Relaxed structures from a DFT study of the ligand transfer F* + TiCl4 → Cl* + TiFCl3, which hands Cl to a top Al atom (originally bonded to 2 O and 2 F) on fluorinated α-Al2O3(0001), with 10.2 F per nm²

They can include metastable forms and reference structures, such as a clean host or a free molecule. Learned potentials proposed many of the starting structures, and made any amorphous part.

A slab (56 Al, 4 Cl, 28 F, 70 O and 1 Ti atoms), relaxed in r2SCAN+rVV10 with the first 42 atoms held:
159
Lattice="12.5758 0 0 -6.2879 10.891 0 0 0 27.5" pbc="T T F"
F 8.126 1.446 6.001
F 3.639 3.002 6.001
F -0.848 4.56 6
F 7.23 6.113 6.001
F 2.74 7.672 6
F -1.755 9.225 6
F 6.331 10.783 6
Al 0.031 0.167 7.603
Al 8.114 1.724 7.604
Al 3.624 3.28 7.603
Al -0.867 4.836 7.604
Al 7.217 6.391 7.604
Al 2.726 7.947 7.604
Al -1.766 9.503 7.603
F 8.436 0.029 8.319
F 3.944 1.584 8.319
F -0.547 3.14 8.318
F 7.538 4.697 8.318
F 3.046 6.253 8.318
F -1.445 7.808 8.318
F 6.639 9.364 8.318
O 11.106 0.622 8.385
O 1.325 1.072 8.357
O 6.614 2.178 8.385
O 9.409 2.628 8.357
O 2.123 3.734 8.385
O 4.918 4.184 8.357
O -2.368 5.29 8.385
O 0.427 5.74 8.357
O 5.716 6.846 8.385
O -4.065 7.295 8.357
O 1.225 8.402 8.385
O 4.02 8.852 8.357
O -3.267 9.957 8.384
O -0.472 10.407 8.357
Al 5.508 1.033 9.221
Al 1.017 2.589 9.221
Al 9.102 4.145 9.221
Al 4.61 5.701 9.221
Al 0.118 7.257 9.221
Al -4.372 8.813 9.221
Al 3.712 10.369 9.221
Al 2.663 0.471 9.542
Al 10.746 2.026 9.544
Al 6.256 3.581 9.543
Al 1.765 5.137 9.542
Al -2.728 6.693 9.543
Al 5.358 8.249 9.542
Al 0.866 9.806 9.542
O 4.29 0.108 10.466
O 6.814 0.523 10.487
O 9.609 0.9 10.469
O -0.203 1.666 10.469
O 2.32 2.083 10.485
O 5.119 2.455 10.464
O 7.883 3.223 10.467
O 10.406 3.637 10.488
O 0.627 4.012 10.467
O 3.389 4.78 10.464
O 5.916 5.195 10.485
O 8.711 5.567 10.469
O -1.101 6.333 10.468
O 1.423 6.749 10.489
O 4.221 7.125 10.467
O 6.984 7.889 10.469
O -3.068 8.306 10.488
O -0.27 8.679 10.467
O 2.493 9.445 10.469
O 5.017 9.861 10.488
O -4.762 10.235 10.467
Al 0.016 0.011 11.294
Al 8.095 1.567 11.298
Al 3.609 3.123 11.295
Al -0.885 4.677 11.294
Al 7.2 6.231 11.297
Al 2.709 7.79 11.295
Al -1.78 9.346 11.293
Al 5.377 1.032 11.824
Al 0.888 2.587 11.82
Al 8.962 4.141 11.825
Al 4.478 5.698 11.818
Al -0.013 7.254 11.82
Al -4.504 8.809 11.819
Al 3.579 10.366 11.821
O 11.154 0.514 12.63
O 3.858 1.696 12.631
O 6.672 2.067 12.619
O 2.171 3.626 12.631
O 4.692 4.05 12.635
O -2.323 5.182 12.631
O 5.763 6.739 12.629
O -1.528 7.919 12.646
O 1.275 8.294 12.628
O -3.22 9.852 12.63
O 8.358 0.137 12.658
O 1.103 0.93 12.65
O 9.19 2.485 12.652
O -0.625 3.252 12.653
O 7.451 4.801 12.66
O 0.204 5.598 12.652
O 2.968 6.364 12.652
O 8.289 7.152 12.651
O 3.799 8.709 12.652
O 6.562 9.474 12.651
O -0.694 10.267 12.654
Al 2.738 0.58 13.574
Al 10.813 2.127 13.578
Al 6.298 3.662 13.604
Al 1.836 5.233 13.577
Al -2.661 6.795 13.576
Al 5.426 8.348 13.575
Al 0.932 9.905 13.584
Al 12.463 0.008 13.887
Al 7.96 1.565 13.892
Al 3.498 3.112 13.891
Al -1.013 4.676 13.888
Al 7.066 6.221 13.888
Al 2.579 7.782 13.889
Al -1.917 9.347 13.885
O 2.372 1.979 14.73
F 5.069 2.584 14.708
O 10.458 3.535 14.738
O 5.96 5.092 14.743
O 1.472 6.641 14.735
O -3.018 8.202 14.735
O 5.068 9.755 14.733
O 6.869 0.426 14.752
F 9.536 1.013 14.807
O -0.423 1.522 14.763
O 7.669 3.079 14.766
F 0.549 4.124 14.814
O 3.169 4.63 14.762
F 8.636 5.683 14.812
O -1.322 6.19 14.764
F 4.142 7.234 14.814
O 6.763 7.741 14.76
F -0.337 8.778 14.77
O 2.273 9.296 14.768
F -4.842 10.347 14.81
O -2.224 10.869 14.762
Al 0.873 2.431 15.506
Al 8.956 3.989 15.511
Al 4.458 5.537 15.516
Al -0.029 7.101 15.51
Al -4.524 8.654 15.505
Al 3.567 10.211 15.504
Al 5.394 0.679 15.673
F -0.727 10.289 16.897
F 0.883 2.666 17.12
F 8.93 4.231 17.124
F 4.439 5.779 17.129
F -0.042 7.361 17.12
F -4.544 8.922 17.114
F 3.558 10.484 17.113
Cl 5.226 1.991 17.454
Ti -0.757 10.803 18.862
Cl 1.23 10.05 19.2
Cl -2.211 9.266 19.276
Cl 5.24 1.25 20.56

A slab (56 Al, 4 Cl, 28 F, 70 O and 1 Ti atoms), relaxed in r2SCAN+rVV10 with the first 42 atoms held:
159
Lattice="12.5758 0 0 -6.2879 10.891 0 0 0 27.5" pbc="T T F"
F 8.126 1.446 6.001
F 3.639 3.002 6.001
F -0.848 4.56 6
F 7.23 6.113 6.001
F 2.74 7.672 6
F -1.755 9.225 6
F 6.331 10.783 6
Al 0.031 0.167 7.603
Al 8.114 1.724 7.604
Al 3.624 3.28 7.603
Al -0.867 4.836 7.604
Al 7.217 6.391 7.604
Al 2.726 7.947 7.604
Al -1.766 9.503 7.603
F 8.436 0.029 8.319
F 3.944 1.584 8.319
F -0.547 3.14 8.318
F 7.538 4.697 8.318
F 3.046 6.253 8.318
F -1.445 7.808 8.318
F 6.639 9.364 8.318
O 11.106 0.622 8.385
O 1.325 1.072 8.357
O 6.614 2.178 8.385
O 9.409 2.628 8.357
O 2.123 3.734 8.385
O 4.918 4.184 8.357
O -2.368 5.29 8.385
O 0.427 5.74 8.357
O 5.716 6.846 8.385
O -4.065 7.295 8.357
O 1.225 8.402 8.385
O 4.02 8.852 8.357
O -3.267 9.957 8.384
O -0.472 10.407 8.357
Al 5.508 1.033 9.221
Al 1.017 2.589 9.221
Al 9.102 4.145 9.221
Al 4.61 5.701 9.221
Al 0.118 7.257 9.221
Al -4.372 8.813 9.221
Al 3.712 10.369 9.221
Al 2.663 0.471 9.542
Al 10.745 2.025 9.544
Al 6.256 3.581 9.543
Al 1.765 5.137 9.541
Al -2.728 6.693 9.543
Al 5.358 8.249 9.542
Al 0.866 9.806 9.542
O 4.29 0.107 10.466
O 6.815 0.523 10.487
O 9.608 0.899 10.471
O -0.204 1.666 10.469
O 2.32 2.083 10.484
O 5.12 2.455 10.463
O 7.883 3.222 10.468
O 10.406 3.637 10.488
O 0.626 4.012 10.466
O 3.389 4.781 10.461
O 5.917 5.196 10.485
O 8.712 5.567 10.47
O -1.101 6.333 10.468
O 1.423 6.75 10.488
O 4.222 7.125 10.467
O 6.985 7.889 10.47
O -3.068 8.306 10.488
O -0.27 8.679 10.467
O 2.493 9.445 10.469
O 5.017 9.861 10.489
O -4.762 10.235 10.468
Al 0.015 0.011 11.295
Al 8.095 1.567 11.302
Al 3.609 3.124 11.292
Al -0.885 4.676 11.294
Al 7.201 6.231 11.298
Al 2.71 7.789 11.293
Al -1.78 9.345 11.293
Al 5.376 1.032 11.824
Al 0.887 2.587 11.82
Al 8.962 4.139 11.826
Al 4.481 5.699 11.816
Al -0.012 7.253 11.819
Al -4.504 8.81 11.82
Al 3.577 10.366 11.822
O 11.153 0.513 12.632
O 3.854 1.696 12.625
O 6.673 2.061 12.622
O 2.17 3.626 12.628
O 4.692 4.052 12.629
O -2.323 5.182 12.631
O 0.204 5.596 12.65
O 2.97 6.364 12.647
O 5.765 6.74 12.631
O -1.525 7.921 12.647
O 1.275 8.293 12.627
O -3.22 9.853 12.631
O 8.356 0.135 12.664
O 1.101 0.93 12.65
O 9.189 2.483 12.653
O -0.626 3.251 12.653
O 7.451 4.801 12.66
O 8.29 7.153 12.653
O 3.8 8.71 12.653
O 6.562 9.474 12.656
O -0.693 10.267 12.656
Al 2.738 0.583 13.572
Al 10.81 2.126 13.579
Al 6.298 3.662 13.602
Al 1.838 5.232 13.571
Al -2.659 6.796 13.575
Al 5.426 8.348 13.58
Al 0.932 9.901 13.586
Al 12.461 0.007 13.89
Al 7.955 1.559 13.9
Al 3.497 3.114 13.887
Al -1.013 4.673 13.888
Al 7.068 6.222 13.891
Al 2.583 7.781 13.885
Al -1.914 9.353 13.886
O 2.372 1.981 14.729
F 5.073 2.588 14.677
O 10.457 3.534 14.738
O 5.961 5.093 14.744
O 1.477 6.637 14.726
O -3.013 8.204 14.734
O 5.066 9.755 14.741
O 6.866 0.413 14.77
F 9.535 1.009 14.812
O -0.423 1.521 14.764
O 7.669 3.078 14.766
F 0.548 4.124 14.814
O 3.171 4.63 14.759
F 8.638 5.684 14.812
O -1.321 6.189 14.763
F 4.146 7.233 14.807
O 6.767 7.743 14.767
F -0.338 8.778 14.781
O 2.272 9.29 14.766
F -4.842 10.348 14.813
O -2.221 10.877 14.76
Al 0.873 2.431 15.506
Al 8.955 3.988 15.511
Al 4.458 5.533 15.518
Al -0.02 7.094 15.5
Al -4.516 8.657 15.503
Al 3.561 10.206 15.51
Al 5.39 0.704 15.68
F -0.894 10.269 16.942
F 0.867 2.665 17.121
F 8.94 4.241 17.123
F 4.433 5.808 17.126
F 0.007 7.34 17.112
F -4.48 8.94 17.112
F 3.515 10.46 17.122
Cl 5.306 2.052 17.393
Ti -1.52 10.694 18.755
Cl 2.782 0.604 19.039
Cl -1.79 8.619 19.278
Cl 6.123 0.505 20.288

A slab (56 Al, 4 Cl, 28 F, 70 O and 1 Ti atoms), relaxed in r2SCAN+rVV10 with the first 42 atoms held:
159
Lattice="12.5758 0 0 -6.2879 10.891 0 0 0 27.5" pbc="T T F"
F 8.126 1.446 6.001
F 3.639 3.002 6.001
F -0.848 4.56 6
F 7.23 6.113 6.001
F 2.74 7.672 6
F -1.755 9.225 6
F 6.331 10.783 6
Al 0.031 0.167 7.603
Al 8.114 1.724 7.604
Al 3.624 3.28 7.603
Al -0.867 4.836 7.604
Al 7.217 6.391 7.604
Al 2.726 7.947 7.604
Al -1.766 9.503 7.603
F 8.436 0.029 8.319
F 3.944 1.584 8.319
F -0.547 3.14 8.318
F 7.538 4.697 8.318
F 3.046 6.253 8.318
F -1.445 7.808 8.318
F 6.639 9.364 8.318
O 11.106 0.622 8.385
O 1.325 1.072 8.357
O 6.614 2.178 8.385
O 9.409 2.628 8.357
O 2.123 3.734 8.385
O 4.918 4.184 8.357
O -2.368 5.29 8.385
O 0.427 5.74 8.357
O 5.716 6.846 8.385
O -4.065 7.295 8.357
O 1.225 8.402 8.385
O 4.02 8.852 8.357
O -3.267 9.957 8.384
O -0.472 10.407 8.357
Al 5.508 1.033 9.221
Al 1.017 2.589 9.221
Al 9.102 4.145 9.221
Al 4.61 5.701 9.221
Al 0.118 7.257 9.221
Al -4.372 8.813 9.221
Al 3.712 10.369 9.221
Al 2.661 0.47 9.544
Al 10.747 2.026 9.541
Al 6.256 3.581 9.541
Al 1.763 5.137 9.544
Al -2.726 6.693 9.543
Al 5.358 8.25 9.543
Al 0.867 9.806 9.544
O 4.288 0.109 10.468
O 6.811 0.528 10.484
O 9.611 0.899 10.462
O -0.201 1.667 10.466
O 2.322 2.081 10.487
O 5.117 2.456 10.466
O 7.88 3.225 10.46
O 10.408 3.641 10.484
O 0.627 4.012 10.469
O 3.39 4.778 10.468
O 5.914 5.194 10.488
O 8.713 5.57 10.467
O -1.1 6.334 10.469
O 1.423 6.75 10.49
O 4.221 7.123 10.468
O 6.985 7.889 10.469
O -3.067 8.305 10.488
O -0.27 8.679 10.469
O 2.494 9.442 10.468
O 5.018 9.858 10.487
O -4.764 10.234 10.469
Al 0.01 0.012 11.298
Al 8.101 1.569 11.29
Al 3.606 3.12 11.292
Al -0.884 4.675 11.298
Al 7.201 6.233 11.295
Al 2.712 7.789 11.296
Al -1.781 9.345 11.296
Al 5.379 1.03 11.819
Al 0.877 2.584 11.824
Al 8.971 4.144 11.816
Al 4.479 5.698 11.821
Al -0.013 7.254 11.822
Al -4.507 8.81 11.822
Al 3.58 10.367 11.824
O 8.346 0.136 12.628
O 11.166 0.51 12.616
O 6.662 2.069 12.627
O 9.183 2.496 12.626
O 2.168 3.625 12.627
O 4.696 4.04 12.648
O 7.46 4.809 12.648
O -2.321 5.185 12.631
O 5.765 6.739 12.63
O 1.273 8.296 12.636
O -3.219 9.848 12.631
O 1.105 0.929 12.65
O 3.866 1.694 12.65
O -0.633 3.246 12.659
O 0.205 5.597 12.653
O 2.967 6.364 12.65
O 8.29 7.154 12.655
O -1.524 7.918 12.656
O 3.799 8.71 12.66
O 6.56 9.472 12.661
O -0.694 10.264 12.65
Al 2.728 0.569 13.577
Al 10.789 2.108 13.599
Al 6.329 3.676 13.571
Al 1.831 5.238 13.576
Al -2.66 6.792 13.583
Al 5.425 8.35 13.586
Al 0.941 9.914 13.577
Al 12.451 0.01 13.892
Al 7.988 1.558 13.884
Al 3.477 3.114 13.884
Al -1.017 4.667 13.891
Al 7.072 6.227 13.888
Al 2.579 7.79 13.892
Al -1.911 9.342 13.89
O 6.867 0.423 14.732
F 9.568 1.033 14.667
O 2.373 1.975 14.734
O 10.451 3.538 14.741
O 5.967 5.081 14.727
O 1.475 6.645 14.736
O -3.021 8.201 14.742
O -0.416 1.523 14.767
F 5.041 2.567 14.81
O 7.661 3.073 14.756
F 0.552 4.125 14.813
O 3.166 4.628 14.757
F 8.634 5.677 14.814
O -1.317 6.188 14.767
F 4.15 7.212 14.799
O 6.761 7.739 14.768
F -0.348 8.793 14.808
O 2.276 9.311 14.775
O 5.066 9.763 14.758
F -4.837 10.348 14.804
O -2.218 10.857 14.762
Al 5.366 0.875 15.506
Al 0.874 2.43 15.512
Al 8.948 3.975 15.518
Al 4.467 5.517 15.508
Al -0.026 7.102 15.51
Al -4.526 8.658 15.511
Al 3.589 10.071 15.663
F 9.674 0.339 16.933
F 5.355 1.115 17.12
F 0.865 2.676 17.125
F 8.924 4.217 17.131
F 4.47 5.687 17.128
F -0.013 7.392 17.116
F -4.58 8.942 17.117
Cl 3.828 8.641 17.455
Ti 3.516 10.527 18.923
Cl 11.402 1.064 19.222
Cl 7.845 0.492 19.252
Cl 3.741 9.213 20.638

A slab (56 Al, 1 Cl, 27 F and 70 O atoms), relaxed in r2SCAN+rVV10 with the first 42 atoms held:
154
Lattice="12.5758 0 0 -6.2879 10.891 0 0 0 27.5" pbc="T T F"
F 8.126 1.446 6.001
F 3.639 3.002 6.001
F -0.848 4.56 6
F 7.23 6.113 6.001
F 2.74 7.672 6
F -1.755 9.225 6
F 6.331 10.783 6
Al 0.031 0.167 7.603
Al 8.114 1.724 7.604
Al 3.624 3.28 7.603
Al -0.867 4.836 7.604
Al 7.217 6.391 7.604
Al 2.726 7.947 7.604
Al -1.766 9.503 7.603
F 8.436 0.029 8.319
F 3.944 1.584 8.319
F -0.547 3.14 8.318
F 7.538 4.697 8.318
F 3.046 6.253 8.318
F -1.445 7.808 8.318
F 6.639 9.364 8.318
O 11.106 0.622 8.385
O 1.325 1.072 8.357
O 6.614 2.178 8.385
O 9.409 2.628 8.357
O 2.123 3.734 8.385
O 4.918 4.184 8.357
O -2.368 5.29 8.385
O 0.427 5.74 8.357
O 5.716 6.846 8.385
O -4.065 7.295 8.357
O 1.225 8.402 8.385
O 4.02 8.852 8.357
O -3.267 9.957 8.384
O -0.472 10.407 8.357
Al 5.508 1.033 9.221
Al 1.017 2.589 9.221
Al 9.102 4.145 9.221
Al 4.61 5.701 9.221
Al 0.118 7.257 9.221
Al -4.372 8.813 9.221
Al 3.712 10.369 9.221
Al 2.662 0.47 9.542
Al 10.747 2.026 9.542
Al 6.256 3.581 9.543
Al 1.764 5.137 9.543
Al -2.727 6.693 9.543
Al 5.357 8.249 9.543
Al 0.866 9.805 9.543
O 4.289 0.11 10.467
O 6.813 0.525 10.487
O 9.61 0.9 10.467
O -0.203 1.666 10.467
O 2.321 2.082 10.487
O 5.118 2.456 10.466
O 7.882 3.222 10.467
O 10.406 3.638 10.488
O 0.627 4.012 10.467
O 3.39 4.778 10.467
O 5.915 5.194 10.488
O 8.712 5.567 10.467
O -1.101 6.333 10.468
O 1.423 6.749 10.488
O 4.22 7.123 10.467
O 6.984 7.89 10.468
O -3.068 8.305 10.488
O -0.271 8.679 10.467
O 2.492 9.445 10.469
O 5.017 9.861 10.488
O -4.763 10.235 10.467
Al 0.014 0.01 11.296
Al 8.099 1.566 11.295
Al 3.607 3.122 11.294
Al -0.884 4.677 11.296
Al 7.201 6.233 11.296
Al 2.709 7.789 11.296
Al -1.781 9.345 11.295
Al 5.375 1.03 11.82
Al 0.884 2.586 11.82
Al 8.969 4.142 11.821
Al 4.477 5.698 11.821
Al -0.014 7.254 11.821
Al -4.505 8.81 11.821
Al 3.579 10.365 11.821
O 11.153 0.515 12.629
O 1.102 0.929 12.649
O 3.862 1.696 12.647
O 6.662 2.071 12.625
O 9.186 2.485 12.649
O 2.169 3.627 12.627
O 4.694 4.042 12.647
O -2.322 5.183 12.629
O 0.203 5.598 12.65
O 5.763 6.739 12.629
O 8.289 7.154 12.65
O 1.272 8.294 12.63
O -3.22 9.85 12.629
O -0.695 10.264 12.647
O 8.356 0.139 12.652
O -0.628 3.251 12.651
O 7.457 4.807 12.651
O 2.966 6.363 12.652
O -1.525 7.919 12.652
O 3.797 8.709 12.651
O 6.559 9.474 12.652
Al 2.729 0.571 13.579
Al 10.811 2.126 13.58
Al 6.319 3.681 13.579
Al 1.829 5.238 13.58
Al -2.662 6.794 13.58
Al 5.423 8.349 13.581
Al 0.93 9.905 13.58
Al 12.459 0.007 13.89
Al 7.965 1.562 13.889
Al 3.475 3.117 13.888
Al -1.016 4.674 13.89
Al 7.069 6.229 13.89
Al 2.578 7.785 13.892
Al -1.913 9.343 13.89
O 6.854 0.422 14.732
O 2.366 1.977 14.731
O 10.45 3.534 14.734
O 5.959 5.089 14.731
O 1.468 6.645 14.734
O -3.022 8.202 14.734
O 5.061 9.757 14.734
F 9.532 1.014 14.802
O -0.423 1.523 14.762
F 5.046 2.566 14.784
O 7.662 3.079 14.758
F 0.55 4.125 14.804
O 3.169 4.632 14.76
F 8.635 5.681 14.805
O -1.322 6.19 14.762
F 4.142 7.235 14.812
O 6.764 7.746 14.761
F -0.347 8.793 14.803
O 2.271 9.302 14.762
F -4.838 10.349 14.802
O -2.216 10.86 14.759
Al 5.36 0.87 15.537
Al 0.869 2.429 15.518
Al 8.95 3.984 15.518
Al 4.461 5.535 15.52
Al -0.031 7.098 15.518
Al -4.522 8.654 15.517
Al 3.561 10.211 15.517
F 0.854 2.701 17.122
F 8.932 4.249 17.123
F 4.447 5.784 17.128
F -0.049 7.376 17.121
F -4.539 8.929 17.121
F 3.543 10.482 17.121
Cl 5.338 1.209 17.568

A molecule (3 Cl, 1 F and 1 Ti atoms), relaxed in r2SCAN+rVV10:
5
pbc="F F F"
F 0.338 0.66 -1.66
Ti 0.015 0.028 -0.072
Cl -1.18 1.472 1.034
Cl -1.073 -1.846 -0.261
Cl 1.9 -0.314 0.958
